Relaxed structures from a DFT study of N at the coincidence interface of Ir(111) with N-terminated TiN(111)

They can include metastable forms and reference structures, such as a clean host or a free molecule. Learned potentials proposed many of the starting structures, and made any amorphous part.

A periodic cell (Ir93N53Ti39), relaxed in r2SCAN with the first 42 atoms held:
185
Lattice="10.8748 0 0 -5.4374 9.4178 0 0.0246 1.0838 21.7513" pbc="T T T"
Ti 7.55 0.943 17.796
Ti -0.409 1.743 17.827
Ti 2.505 2.425 17.762
Ti 5.468 3.04 17.786
Ti 0.479 4.67 17.812
Ti 3.389 5.272 17.8
Ti 1.255 7.512 17.805
Ti 4.16 8.182 17.803
Ti -3.866 8.955 17.81
Ti -0.899 9.644 17.826
Ti 8.428 3.881 17.874
Ti 6.262 5.952 17.871
Ti -1.74 6.808 17.893
N 5.825 1.366 18.747
N 0.884 2.955 18.691
N 3.794 3.553 18.684
N -2.586 10.158 18.69
N 8.801 2.199 18.814
N 6.695 4.219 18.769
N -1.159 5.136 18.775
N 1.765 5.807 18.752
N 4.616 6.474 18.802
N -3.465 7.292 18.777
N -0.461 7.974 18.8
N 5.375 9.483 18.754
N 2.506 8.688 18.97
Ir 9.23 3.09 20.644
Ir 5.172 5.687 20.643
Ir -1.414 7.909 20.645
Ir 1.109 3.146 20.675
Ir 3.842 3.274 20.67
Ir 6.533 3.368 20.664
Ir -0.319 5.431 20.665
Ir 2.393 5.567 20.666
Ir 1.184 7.924 20.712
Ir 3.858 7.929 20.713
Ir 6.763 7.881 20.669
Ir 2.51 10.25 20.707
Ir 5.287 10.157 20.667
Ir -2.848 10.258 20.674
Ir -0.138 10.369 20.663
Ir 7.953 5.562 20.823
Ir -0.228 1.311 1.111
Ir 2.496 1.342 1.099
Ir 7.894 1.322 1.104
Ir 5.19 1.37 1.107
Ir -1.597 3.646 1.137
Ir 1.113 3.664 1.11
Ir 3.828 3.707 1.112
Ir 6.531 3.723 1.143
Ir -0.194 6.028 1.109
Ir 2.491 6.03 1.138
Ir -2.886 6.066 1.145
Ir 5.224 6.077 1.103
Ir -4.256 8.401 1.108
Ir -1.553 8.416 1.117
Ir 1.129 8.408 1.136
Ir 3.871 8.396 1.131
Ir 9.29 0.549 3.321
Ir 1.131 0.559 3.319
Ir 3.845 0.565 3.341
Ir 6.574 0.554 3.316
Ir -0.23 2.907 3.328
Ir 2.488 2.914 3.329
Ir 5.225 2.91 3.329
Ir 7.931 2.904 3.33
Ir 1.146 5.266 3.332
Ir 3.866 5.276 3.336
Ir 6.582 5.265 3.329
Ir -2.94 7.615 3.343
Ir -0.209 7.624 3.349
Ir 2.507 7.619 3.324
Ir 5.226 7.622 3.316
Ir -1.581 5.26 3.357
Ir 1.138 2.141 5.545
Ir 3.863 2.13 5.54
Ir 9.283 2.129 5.538
Ir -0.212 4.486 5.544
Ir 2.508 4.49 5.55
Ir 5.224 4.468 5.545
Ir -1.574 6.839 5.543
Ir 6.584 6.828 5.542
Ir 6.564 2.126 5.55
Ir 7.943 4.477 5.564
Ir 1.151 6.843 5.559
Ir 3.872 6.832 5.563
Ir -2.948 9.19 5.551
Ir -0.227 9.193 5.556
Ir 2.497 9.192 5.556
Ir 5.209 9.193 5.556
Ir -0.264 1.353 7.743
Ir 2.457 1.369 7.667
Ir 7.925 1.319 7.768
Ir 5.201 1.363 7.768
Ir -1.556 3.679 7.765
Ir 3.895 3.718 7.752
Ir 6.585 3.651 7.794
Ir 1.187 3.772 7.772
Ir -2.924 6.031 7.765
Ir 5.241 5.973 7.759
Ir -0.198 6.084 7.77
Ir 2.547 6.088 7.781
Ir -4.348 8.386 7.787
Ir -1.613 8.399 7.767
Ir 1.129 8.439 7.778
Ir 3.872 8.408 7.779
N 2.101 1.391 9.604
Ir 6.464 0.692 9.941
Ir 8.15 2.722 9.945
Ir 6.702 5.075 9.932
Ir -1.498 5.23 9.936
Ir 1.231 5.426 9.925
Ir -3.033 7.542 9.937
Ir -0.273 7.7 9.937
Ir 2.502 7.852 9.939
Ir 3.778 0.546 10.013
Ir -0.074 2.971 9.952
Ir 2.711 3.201 10.011
Ir 5.04 7.253 9.966
Ir -4.918 9.746 10.007
N 3.725 3.612 11.703
N 5.916 1.396 11.765
N 8.743 2.165 11.789
N 0.755 2.87 11.816
N 6.652 4.4 11.803
N 4.61 6.546 11.777
N 2.551 8.664 11.777
N 5.393 9.433 11.849
N 2.986 0.666 11.893
N -1.304 5.079 11.915
N 1.642 5.747 11.854
N -3.324 7.272 11.895
N -0.377 7.914 11.914
Ti 4.24 1.917 12.647
Ti 7.084 2.693 12.713
Ti 2.056 4.047 12.724
Ti 4.948 4.846 12.67
Ti 2.91 6.985 12.748
Ti 1.257 1.182 12.761
Ti -0.894 3.355 12.8
Ti 7.899 5.578 12.807
Ti -0.005 6.219 12.803
Ti 5.846 7.748 12.79
Ti -2.036 8.428 12.803
Ti 0.887 9.152 12.781
Ti 3.734 9.911 12.824
N 7.521 0.951 14.091
N -0.437 1.694 14.097
N 2.498 2.407 14.07
N 5.429 3.122 14.056
N 8.344 3.858 14.118
N 0.405 4.583 14.124
N 3.353 5.3 14.068
N 6.262 6.033 14.114
N 1.266 7.472 14.119
N 4.177 8.2 14.096
N -3.774 8.927 14.125
N -0.822 9.646 14.107
N -1.684 6.753 14.158
Ti 3.779 3.614 15.233
Ti 5.864 1.399 15.271
Ti 8.74 2.157 15.307
Ti 0.798 2.9 15.272
Ti 6.681 4.332 15.299
Ti -1.268 5.078 15.339
Ti 1.712 5.796 15.294
Ti 4.613 6.533 15.294
Ti -3.365 7.254 15.333
Ti -0.392 7.943 15.332
Ti 2.525 8.67 15.306
Ti 5.397 9.442 15.301
Ti -2.511 10.141 15.265
N 4.18 1.916 16.437
N 2.107 4.103 16.442
N 1.242 1.212 16.453
N 7.106 2.634 16.49
N -0.844 3.383 16.489
N 5.019 4.812 16.468
N 7.936 5.548 16.529
N 0.014 6.284 16.502
N 2.931 6.998 16.506
N 5.832 7.727 16.498
N -2.099 8.447 16.488
N 0.84 9.166 16.506
N 3.752 9.897 16.514

A periodic cell (Ir92N53Ti39), relaxed in r2SCAN with the first 42 atoms held:
184
Lattice="10.8748 0 0 -5.4374 9.4178 0 0.0246 1.0838 21.7513" pbc="T T T"
Ti 7.55 0.943 17.796
Ti -0.409 1.743 17.827
Ti 2.505 2.425 17.762
Ti 5.468 3.04 17.786
Ti 0.479 4.67 17.812
Ti 3.389 5.272 17.8
Ti 1.255 7.512 17.805
Ti 4.16 8.182 17.803
Ti -3.866 8.955 17.81
Ti -0.899 9.644 17.826
Ti 8.428 3.881 17.874
Ti 6.262 5.952 17.871
Ti -1.74 6.808 17.893
N 5.825 1.366 18.747
N 0.884 2.955 18.691
N 3.794 3.553 18.684
N -2.586 10.158 18.69
N 8.801 2.199 18.814
N 6.695 4.219 18.769
N -1.159 5.136 18.775
N 1.765 5.807 18.752
N 4.616 6.474 18.802
N -3.465 7.292 18.777
N -0.461 7.974 18.8
N 5.375 9.483 18.754
N 2.506 8.688 18.97
Ir 9.23 3.09 20.644
Ir 5.172 5.687 20.643
Ir -1.414 7.909 20.645
Ir 1.109 3.146 20.675
Ir 3.842 3.274 20.67
Ir 6.533 3.368 20.664
Ir -0.319 5.431 20.665
Ir 2.393 5.567 20.666
Ir 1.184 7.924 20.712
Ir 3.858 7.929 20.713
Ir 6.763 7.881 20.669
Ir 2.51 10.25 20.707
Ir 5.287 10.157 20.667
Ir -2.848 10.258 20.674
Ir -0.138 10.369 20.663
Ir 7.953 5.562 20.823
Ir -0.238 1.308 1.111
Ir 2.486 1.337 1.099
Ir 7.885 1.318 1.105
Ir 5.181 1.367 1.108
Ir -1.607 3.644 1.145
Ir 1.104 3.658 1.111
Ir 3.818 3.702 1.114
Ir 6.52 3.717 1.148
Ir -0.206 6.024 1.112
Ir 2.48 6.026 1.139
Ir 5.213 6.072 1.109
Ir -4.267 8.397 1.11
Ir -1.565 8.411 1.117
Ir 1.12 8.404 1.135
Ir 3.861 8.391 1.132
Ir -2.905 6.062 1.155
Ir 6.557 0.545 3.317
Ir 9.272 0.541 3.324
Ir 1.112 0.554 3.324
Ir 3.825 0.554 3.341
Ir -0.25 2.896 3.333
Ir 2.465 2.906 3.339
Ir 5.202 2.897 3.343
Ir 7.913 2.889 3.341
Ir 6.56 5.247 3.344
Ir 1.126 5.258 3.328
Ir 3.848 5.268 3.337
Ir -0.227 7.615 3.344
Ir 2.489 7.61 3.327
Ir 5.211 7.612 3.318
Ir -1.596 5.243 3.361
Ir -2.961 7.609 3.352
Ir 3.819 2.11 5.52
Ir -1.6 6.823 5.534
Ir 1.118 2.119 5.568
Ir 6.535 2.106 5.571
Ir 9.272 2.11 5.554
Ir -0.228 4.478 5.551
Ir 2.482 4.478 5.555
Ir 5.196 4.457 5.558
Ir 7.924 4.459 5.561
Ir 1.122 6.835 5.56
Ir 3.842 6.819 5.566
Ir 6.557 6.812 5.555
Ir -2.976 9.174 5.555
Ir -0.264 9.179 5.552
Ir 2.473 9.177 5.559
Ir 5.182 9.172 5.552
Ir -0.28 1.335 7.787
Ir 2.365 1.336 7.786
Ir 7.913 1.31 7.777
Ir 5.167 1.36 7.795
Ir -1.568 3.654 7.773
Ir 3.825 3.743 7.77
Ir 6.587 3.658 7.781
Ir 1.14 3.763 7.775
Ir -2.951 6.001 7.773
Ir 5.209 5.961 7.782
Ir -0.233 6.068 7.765
Ir 2.507 6.068 7.8
Ir -4.365 8.373 7.775
Ir -1.656 8.352 7.758
Ir 3.844 8.39 7.771
Ir 1.09 8.452 7.78
N 3.746 2.21 8.978
Ir 8.162 2.698 9.949
Ir 0.008 2.925 9.934
Ir 6.685 5.034 9.94
Ir -1.513 5.205 9.938
Ir 1.176 5.445 9.933
Ir 5.074 7.319 9.948
Ir -3.071 7.512 9.942
Ir -0.31 7.706 9.94
Ir 2.486 7.867 9.934
Ir 6.438 0.7 9.954
Ir -4.677 9.79 9.956
Ir -1.85 9.902 9.982
N 5.931 1.421 11.773
N 8.772 2.164 11.776
N 0.806 2.898 11.778
N 3.792 3.629 11.841
N 6.691 4.409 11.821
N 1.667 5.752 11.827
N 4.639 6.579 11.766
N 2.573 8.679 11.765
N 5.45 9.468 11.774
N 2.995 0.735 11.863
N -1.276 5.094 11.91
N -3.304 7.282 11.907
N -0.357 7.926 11.916
Ti 1.29 1.212 12.725
Ti 4.266 1.981 12.662
Ti 7.123 2.697 12.723
Ti 2.137 4.045 12.665
Ti 4.983 4.867 12.667
Ti 2.941 6.997 12.73
Ti -0.851 3.363 12.76
Ti 7.934 5.592 12.82
Ti 0.028 6.231 12.816
Ti 5.865 7.783 12.765
Ti -2.015 8.465 12.774
Ti 0.913 9.174 12.766
Ti 3.781 9.916 12.798
N 7.545 0.959 14.083
N -0.415 1.708 14.08
N 2.514 2.423 14.079
N 5.464 3.131 14.079
N 8.368 3.867 14.117
N 0.421 4.588 14.122
N 3.372 5.321 14.072
N 6.283 6.048 14.122
N 1.285 7.482 14.111
N 4.203 8.216 14.08
N -3.756 8.948 14.113
N -0.812 9.655 14.109
N -1.666 6.767 14.152
Ti 3.793 3.63 15.241
Ti 5.878 1.401 15.273
Ti 8.758 2.166 15.301
Ti 0.815 2.916 15.259
Ti 6.698 4.338 15.306
Ti -1.26 5.08 15.336
Ti 1.726 5.804 15.289
Ti 4.631 6.551 15.286
Ti -3.35 7.266 15.326
Ti -0.38 7.946 15.325
Ti 2.537 8.68 15.296
Ti 5.414 9.454 15.292
Ti -2.496 10.143 15.263
N 1.251 1.22 16.447
N 4.19 1.921 16.437
N 2.117 4.11 16.441
N 7.119 2.638 16.489
N -0.832 3.389 16.485
N 5.029 4.822 16.468
N 7.946 5.556 16.529
N 0.025 6.288 16.5
N 2.941 7.005 16.502
N 5.842 7.737 16.493
N -2.09 8.455 16.486
N 0.852 9.169 16.504
N 3.764 9.902 16.508

A slab (Ir93N53Ti39), relaxed in r2SCAN with the first 42 atoms held:
185
Lattice="10.8748 0 0 -5.4374 9.4178 0 0 0 32.82" pbc="T T F"
Ti 7.55 0.943 12.436
Ti 2.505 2.425 12.401
Ti 5.468 3.04 12.425
Ti 3.389 5.272 12.439
Ti 1.255 7.512 12.445
Ti 4.16 8.182 12.442
Ti -3.866 8.955 12.449
Ti 4.538 0.226 12.466
Ti -0.409 1.743 12.467
Ti 8.428 3.881 12.514
Ti 0.479 4.67 12.451
Ti 6.262 5.952 12.511
Ti -1.74 6.808 12.533
N 2.851 0.74 13.329
N 0.884 2.955 13.33
N 3.794 3.553 13.324
N 10.812 0.065 13.394
N 5.825 1.366 13.387
N 6.695 4.219 13.409
N -1.159 5.136 13.415
N 1.765 5.807 13.392
N 4.616 6.474 13.442
N -3.465 7.292 13.416
N -0.461 7.974 13.44
N 8.801 2.199 13.454
N 2.506 8.688 13.609
Ir -0.15 0.739 15.307
Ir 2.589 0.84 15.314
Ir 7.947 0.832 15.347
Ir 5.299 0.951 15.302
Ir -1.645 3.09 15.284
Ir 1.109 3.146 15.314
Ir 3.842 3.274 15.309
Ir 6.533 3.368 15.304
Ir -0.319 5.431 15.304
Ir 2.393 5.567 15.305
Ir 5.172 5.687 15.282
Ir -4.112 7.881 15.308
Ir -1.414 7.909 15.284
Ir 1.184 7.924 15.351
Ir 3.858 7.929 15.352
Ir -2.922 5.562 15.462
N 2.926 0.716 6.503
N 5.858 1.443 6.509
N 8.781 2.174 6.516
N 0.832 2.898 6.504
N 3.768 3.619 6.5
N 6.697 4.344 6.516
N -1.257 5.071 6.519
N 1.672 5.795 6.51
N 4.606 6.518 6.514
N -3.347 7.238 6.519
N -0.421 7.961 6.517
N 2.509 8.69 6.512
N 5.435 9.414 6.511
Ti 1.254 1.207 7.239
Ti 4.181 1.926 7.234
Ti 2.094 4.101 7.236
Ti 5.022 4.828 7.249
Ti 2.932 7 7.25
Ti 9.199 0.483 7.252
Ti 7.105 2.654 7.256
Ti -0.84 3.379 7.255
Ti -2.928 5.551 7.268
Ti 0.002 6.27 7.261
Ti 5.86 7.729 7.259
Ti -2.09 8.446 7.256
Ti 0.835 9.168 7.251
N 4.594 0.234 8.787
N 7.529 0.961 8.792
N -0.419 1.693 8.786
N 2.508 2.411 8.777
N 5.444 3.137 8.788
N 8.367 3.868 8.808
N 0.41 4.591 8.793
N 3.35 5.306 8.782
N 6.281 6.03 8.807
N -1.681 6.755 8.812
N 1.252 7.483 8.794
N 4.182 8.206 8.792
N -3.766 8.924 8.794
Ti 10.839 0.027 9.908
Ti 2.919 0.706 9.874
Ti 5.848 1.399 9.902
Ti 8.75 2.167 9.927
Ti 0.819 2.911 9.877
Ti 3.782 3.62 9.865
Ti 6.695 4.334 9.919
Ti -1.252 5.077 9.927
Ti 1.712 5.805 9.905
Ti 4.616 6.545 9.922
Ti -3.357 7.244 9.927
Ti -0.401 7.939 9.931
Ti 2.511 8.686 9.913
N 9.194 0.479 11.139
N 1.239 1.211 11.084
N 4.182 1.914 11.078
N 7.116 2.635 11.124
N -0.839 3.385 11.119
N 2.102 4.109 11.08
N 5.026 4.821 11.108
N 0.012 6.288 11.13
N 2.932 7.006 11.136
N 5.837 7.729 11.127
N -2.101 8.445 11.119
N 0.84 9.166 11.138
N -2.929 5.551 11.16
Ir 1.196 0.068 17.503
Ir 3.902 0.08 17.517
Ir 6.59 0.083 17.529
Ir 9.327 0.065 17.525
Ir -0.203 2.394 17.506
Ir 2.521 2.422 17.498
Ir 7.92 2.409 17.499
Ir 5.211 2.457 17.505
Ir -1.57 4.728 17.541
Ir 1.136 4.745 17.504
Ir 3.849 4.792 17.509
Ir 6.553 4.806 17.538
Ir -2.875 7.149 17.545
Ir -0.174 7.114 17.513
Ir 2.508 7.119 17.532
Ir 5.24 7.163 17.501
Ir 1.151 1.637 19.727
Ir 3.874 1.649 19.742
Ir 6.598 1.644 19.719
Ir 9.31 1.634 19.722
Ir -0.21 3.988 19.727
Ir 2.509 3.992 19.736
Ir 5.237 4.002 19.745
Ir 7.951 3.989 19.732
Ir -1.566 6.344 19.746
Ir 1.159 6.34 19.734
Ir 6.591 6.347 19.731
Ir 3.873 6.354 19.735
Ir -2.92 8.692 19.739
Ir -0.186 8.705 19.738
Ir 2.523 8.699 19.723
Ir 5.239 8.7 19.717
Ir 2.524 0.868 21.945
Ir 5.233 0.861 21.942
Ir -4.271 7.925 21.948
Ir -0.203 0.851 21.959
Ir 7.949 0.853 21.963
Ir -1.569 3.201 21.957
Ir 1.165 3.208 21.956
Ir 3.874 3.209 21.976
Ir 6.579 3.215 21.954
Ir -0.198 5.549 21.961
Ir -2.921 5.559 21.96
Ir 2.514 5.571 21.967
Ir 5.238 5.565 21.974
Ir -1.563 7.912 21.972
Ir 1.159 7.926 21.963
Ir 3.878 7.905 21.958
Ir 3.894 0.069 24.135
Ir 9.315 0.067 24.142
Ir -1.573 4.751 24.147
Ir 1.179 4.789 24.146
Ir -2.923 7.13 24.133
Ir -0.191 7.141 24.136
Ir 1.133 0.065 24.155
Ir 6.614 0.076 24.171
Ir -0.236 2.4 24.191
Ir 2.529 2.425 24.154
Ir 7.952 2.418 24.181
Ir 5.233 2.464 24.188
Ir 3.881 4.784 24.199
Ir 6.542 4.775 24.2
Ir 2.553 7.127 24.207
Ir 5.209 7.11 24.2
Ir 1.215 1.618 26.301
Ir 3.859 1.617 26.298
Ir 6.58 1.69 26.285
Ir 2.391 3.928 26.289
Ir -0.226 4.011 26.297
Ir 7.927 3.951 26.29
Ir -1.537 6.339 26.323
Ir 1.08 6.303 26.31
Ir 6.757 6.363 26.298
Ir -2.903 8.717 26.327
Ir -0.19 8.719 26.325
Ir 2.426 8.664 26.396
Ir 5.339 8.654 26.396
N 3.879 8.58 27.472

A slab (Ir93N53Ti39), relaxed in r2SCAN with the first 42 atoms held:
185
Lattice="10.8748 0 0 -5.4374 9.4178 0 0 0 32.82" pbc="T T F"
Ti 7.55 0.943 12.436
Ti 2.505 2.425 12.401
Ti 5.468 3.04 12.425
Ti 3.389 5.272 12.439
Ti 1.255 7.512 12.445
Ti 4.16 8.182 12.442
Ti -3.866 8.955 12.449
Ti 4.538 0.226 12.466
Ti -0.409 1.743 12.467
Ti 8.428 3.881 12.514
Ti 0.479 4.67 12.451
Ti 6.262 5.952 12.511
Ti -1.74 6.808 12.533
N 2.851 0.74 13.329
N 0.884 2.955 13.33
N 3.794 3.553 13.324
N 10.812 0.065 13.394
N 5.825 1.366 13.387
N 6.695 4.219 13.409
N -1.159 5.136 13.415
N 1.765 5.807 13.392
N 4.616 6.474 13.442
N -3.465 7.292 13.416
N -0.461 7.974 13.44
N 8.801 2.199 13.454
N 2.506 8.688 13.609
Ir -0.15 0.739 15.307
Ir 2.589 0.84 15.314
Ir 7.947 0.832 15.347
Ir 5.299 0.951 15.302
Ir -1.645 3.09 15.284
Ir 1.109 3.146 15.314
Ir 3.842 3.274 15.309
Ir 6.533 3.368 15.304
Ir -0.319 5.431 15.304
Ir 2.393 5.567 15.305
Ir 5.172 5.687 15.282
Ir -4.112 7.881 15.308
Ir -1.414 7.909 15.284
Ir 1.184 7.924 15.351
Ir 3.858 7.929 15.352
Ir -2.922 5.562 15.462
N 2.925 0.715 6.504
N 5.857 1.442 6.509
N 8.781 2.174 6.516
N 0.832 2.898 6.504
N 3.768 3.619 6.5
N 6.696 4.344 6.516
N -1.258 5.071 6.519
N 1.671 5.795 6.51
N 4.605 6.517 6.514
N -3.348 7.238 6.519
N -0.422 7.961 6.517
N 2.509 8.69 6.512
N 5.434 9.413 6.512
Ti 1.253 1.207 7.239
Ti 4.18 1.926 7.234
Ti 2.093 4.101 7.236
Ti 5.021 4.828 7.249
Ti 2.931 7 7.25
Ti 9.198 0.483 7.252
Ti 7.104 2.653 7.256
Ti -0.841 3.379 7.256
Ti -2.928 5.551 7.268
Ti 0.001 6.269 7.261
Ti 5.859 7.729 7.259
Ti -2.091 8.445 7.256
Ti 0.834 9.167 7.251
N 4.594 0.233 8.787
N 7.529 0.962 8.792
N -0.42 1.693 8.786
N 2.508 2.411 8.778
N 5.444 3.137 8.788
N 8.366 3.868 8.808
N 0.41 4.591 8.793
N 3.35 5.306 8.782
N 6.28 6.03 8.807
N -1.681 6.755 8.812
N 1.252 7.483 8.793
N 4.181 8.206 8.792
N -3.766 8.923 8.794
Ti 10.839 0.026 9.909
Ti 2.919 0.706 9.874
Ti 5.849 1.399 9.902
Ti 8.75 2.166 9.927
Ti 0.819 2.911 9.877
Ti 3.782 3.62 9.865
Ti 6.695 4.334 9.918
Ti -1.253 5.076 9.928
Ti 1.712 5.805 9.904
Ti 4.616 6.544 9.922
Ti -3.357 7.245 9.926
Ti -0.401 7.939 9.931
Ti 2.511 8.686 9.914
N 9.194 0.479 11.139
N 1.239 1.211 11.084
N 4.182 1.914 11.078
N 7.115 2.635 11.124
N -0.839 3.385 11.118
N 2.102 4.109 11.08
N 5.026 4.821 11.108
N 0.013 6.288 11.129
N 2.932 7.006 11.136
N 5.837 7.729 11.127
N -2.101 8.445 11.119
N 0.84 9.166 11.138
N -2.93 5.551 11.16
Ir 1.195 0.066 17.504
Ir 3.901 0.08 17.515
Ir 6.59 0.082 17.527
Ir 9.327 0.066 17.528
Ir -0.203 2.395 17.507
Ir 2.516 2.421 17.496
Ir 7.921 2.409 17.5
Ir 5.213 2.455 17.504
Ir -1.572 4.728 17.543
Ir 1.135 4.744 17.504
Ir 3.848 4.79 17.509
Ir 6.552 4.806 17.537
Ir -2.876 7.148 17.546
Ir -0.174 7.113 17.512
Ir 2.507 7.118 17.534
Ir 5.239 7.163 17.499
Ir 1.154 1.631 19.728
Ir 3.876 1.642 19.743
Ir 6.595 1.645 19.716
Ir 9.309 1.633 19.727
Ir -0.216 3.987 19.732
Ir 2.506 3.985 19.726
Ir 5.234 3.995 19.742
Ir 7.946 3.989 19.734
Ir -1.568 6.344 19.749
Ir 1.158 6.342 19.735
Ir 6.588 6.345 19.73
Ir 3.871 6.351 19.731
Ir -2.918 8.691 19.742
Ir -0.188 8.707 19.737
Ir 2.521 8.702 19.721
Ir 5.239 8.698 19.715
Ir -0.212 0.847 21.961
Ir 2.511 0.858 21.962
Ir 5.24 0.856 21.953
Ir 7.959 0.853 21.966
Ir -1.575 3.203 21.968
Ir 1.157 3.201 21.96
Ir 3.866 3.205 21.96
Ir 6.578 3.212 21.951
Ir -0.203 5.548 21.961
Ir -2.924 5.561 21.966
Ir 2.515 5.558 21.955
Ir 5.233 5.561 21.969
Ir -4.277 7.918 21.952
Ir -1.561 7.912 21.97
Ir 1.168 7.914 21.957
Ir 3.88 7.906 21.951
Ir 6.613 0.078 24.126
Ir 2.524 2.428 24.141
Ir 1.169 4.777 24.128
Ir -2.915 7.136 24.135
Ir 1.141 0.063 24.154
Ir 3.913 0.07 24.153
Ir 9.307 0.064 24.191
Ir -0.245 2.4 24.197
Ir 7.942 2.417 24.195
Ir 5.217 2.451 24.186
Ir -1.576 4.764 24.16
Ir 3.878 4.78 24.187
Ir 6.541 4.77 24.193
Ir 2.534 7.103 24.182
Ir 5.205 7.093 24.186
Ir -0.178 7.156 24.151
Ir 1.161 1.6 26.3
Ir 3.793 1.67 26.302
Ir 2.376 3.91 26.287
Ir -0.233 4.014 26.301
Ir 7.931 4.033 26.298
Ir 1.146 6.258 26.299
Ir -1.513 6.362 26.331
Ir 6.734 6.43 26.291
Ir -2.88 8.729 26.333
Ir 5.263 8.665 26.299
Ir 6.511 1.907 26.366
Ir 2.713 8.49 26.363
Ir -0.148 8.73 26.398
N 6.869 0.222 27.163

A slab (Ir93N53Ti39), relaxed in r2SCAN with the first 42 atoms held:
185
Lattice="10.8748 0 0 -5.4374 9.4178 0 0 0 32.82" pbc="T T F"
Ti 7.55 0.943 12.436
Ti 2.505 2.425 12.401
Ti 5.468 3.04 12.425
Ti 3.389 5.272 12.439
Ti 1.255 7.512 12.445
Ti 4.16 8.182 12.442
Ti -3.866 8.955 12.449
Ti 4.538 0.226 12.466
Ti -0.409 1.743 12.467
Ti 8.428 3.881 12.514
Ti 0.479 4.67 12.451
Ti 6.262 5.952 12.511
Ti -1.74 6.808 12.533
N 2.851 0.74 13.329
N 0.884 2.955 13.33
N 3.794 3.553 13.324
N 10.812 0.065 13.394
N 5.825 1.366 13.387
N 6.695 4.219 13.409
N -1.159 5.136 13.415
N 1.765 5.807 13.392
N 4.616 6.474 13.442
N -3.465 7.292 13.416
N -0.461 7.974 13.44
N 8.801 2.199 13.454
N 2.506 8.688 13.609
Ir -0.15 0.739 15.307
Ir 2.589 0.84 15.314
Ir 7.947 0.832 15.347
Ir 5.299 0.951 15.302
Ir -1.645 3.09 15.284
Ir 1.109 3.146 15.314
Ir 3.842 3.274 15.309
Ir 6.533 3.368 15.304
Ir -0.319 5.431 15.304
Ir 2.393 5.567 15.305
Ir 5.172 5.687 15.282
Ir -4.112 7.881 15.308
Ir -1.414 7.909 15.284
Ir 1.184 7.924 15.351
Ir 3.858 7.929 15.352
Ir -2.922 5.562 15.462
N 2.925 0.715 6.504
N 5.857 1.442 6.509
N 8.78 2.173 6.516
N 0.831 2.898 6.504
N 3.767 3.619 6.5
N 6.696 4.344 6.516
N -1.258 5.071 6.519
N 1.671 5.795 6.51
N 4.605 6.517 6.514
N -3.348 7.237 6.519
N -0.422 7.96 6.517
N 2.508 8.689 6.512
N 5.434 9.413 6.511
Ti 1.253 1.207 7.239
Ti 4.18 1.926 7.234
Ti 2.092 4.101 7.236
Ti 5.021 4.828 7.249
Ti 2.931 7 7.25
Ti 9.198 0.482 7.252
Ti 7.103 2.653 7.256
Ti -0.842 3.379 7.255
Ti -2.929 5.551 7.268
Ti 0 6.269 7.261
Ti 5.859 7.729 7.258
Ti -2.092 8.445 7.256
Ti 0.834 9.167 7.251
N 4.594 0.233 8.787
N 7.529 0.961 8.792
N -0.42 1.693 8.786
N 2.508 2.41 8.778
N 5.444 3.137 8.788
N 8.366 3.868 8.808
N 0.41 4.591 8.793
N 3.35 5.306 8.782
N 6.28 6.03 8.807
N -1.682 6.755 8.811
N 1.252 7.483 8.794
N 4.181 8.206 8.792
N -3.767 8.923 8.794
Ti 10.839 0.026 9.909
Ti 2.919 0.706 9.874
Ti 5.848 1.399 9.902
Ti 8.75 2.167 9.926
Ti 0.819 2.911 9.877
Ti 3.782 3.62 9.865
Ti 6.694 4.333 9.919
Ti -1.253 5.077 9.928
Ti 1.711 5.804 9.905
Ti 4.616 6.544 9.922
Ti -3.357 7.244 9.926
Ti -0.401 7.939 9.932
Ti 2.511 8.685 9.914
N 9.194 0.479 11.139
N 1.239 1.211 11.084
N 4.182 1.914 11.078
N 7.115 2.635 11.124
N -0.84 3.384 11.118
N 2.102 4.109 11.08
N 5.027 4.821 11.108
N 0.012 6.287 11.13
N 2.932 7.006 11.136
N 5.836 7.729 11.127
N -2.102 8.445 11.119
N 0.84 9.165 11.138
N -2.93 5.551 11.159
Ir 1.196 0.068 17.504
Ir 3.901 0.081 17.516
Ir 6.589 0.083 17.529
Ir 9.326 0.064 17.529
Ir -0.204 2.394 17.506
Ir 2.517 2.422 17.494
Ir 7.919 2.41 17.499
Ir 5.212 2.457 17.501
Ir -1.57 4.729 17.539
Ir 1.135 4.746 17.504
Ir 3.849 4.793 17.508
Ir 6.553 4.807 17.539
Ir -2.875 7.149 17.547
Ir -0.174 7.114 17.515
Ir 2.509 7.119 17.534
Ir 5.237 7.163 17.5
Ir 1.157 1.638 19.726
Ir 3.872 1.647 19.743
Ir 6.589 1.647 19.717
Ir 9.309 1.636 19.723
Ir -0.211 3.986 19.726
Ir 2.509 3.988 19.735
Ir 5.236 3.998 19.745
Ir 7.948 3.99 19.729
Ir 1.155 6.337 19.734
Ir 6.591 6.346 19.734
Ir 3.872 6.351 19.734
Ir -2.918 8.694 19.741
Ir -0.191 8.708 19.742
Ir 2.516 8.703 19.721
Ir 5.241 8.704 19.714
Ir -1.568 6.342 19.75
Ir -4.28 7.923 21.95
Ir 5.242 0.85 21.959
Ir 7.951 0.849 21.954
Ir -0.208 0.852 21.955
Ir 2.511 0.859 21.966
Ir -1.57 3.198 21.951
Ir 1.163 3.205 21.953
Ir 3.874 3.203 21.97
Ir 6.579 3.212 21.951
Ir -2.932 5.564 21.962
Ir -0.192 5.555 21.959
Ir 2.517 5.566 21.963
Ir 5.228 5.563 21.969
Ir -1.564 7.909 21.979
Ir 1.167 7.923 21.96
Ir 3.878 7.911 21.961
Ir 3.891 0.065 24.142
Ir -1.572 4.762 24.109
Ir 1.135 0.067 24.151
Ir 6.602 0.077 24.161
Ir 9.309 0.084 24.174
Ir -0.242 2.419 24.18
Ir 2.531 2.434 24.153
Ir 7.955 2.435 24.173
Ir 5.229 2.466 24.185
Ir 1.157 4.79 24.162
Ir 3.881 4.778 24.2
Ir 6.554 4.781 24.231
Ir -2.917 7.114 24.155
Ir -0.197 7.123 24.159
Ir 2.555 7.109 24.178
Ir 5.201 7.094 24.18
Ir 1.187 1.605 26.299
Ir 3.857 1.607 26.304
Ir 6.585 1.661 26.29
Ir 2.415 3.919 26.295
Ir 7.835 3.908 26.333
Ir 1.215 6.365 26.295
Ir 6.625 6.474 26.29
Ir -2.913 8.71 26.333
Ir -0.174 8.712 26.337
Ir 2.545 8.71 26.283
Ir 5.176 8.714 26.288
Ir -0.168 3.953 26.37
Ir -1.548 6.413 26.393
N -1.628 4.718 27.366
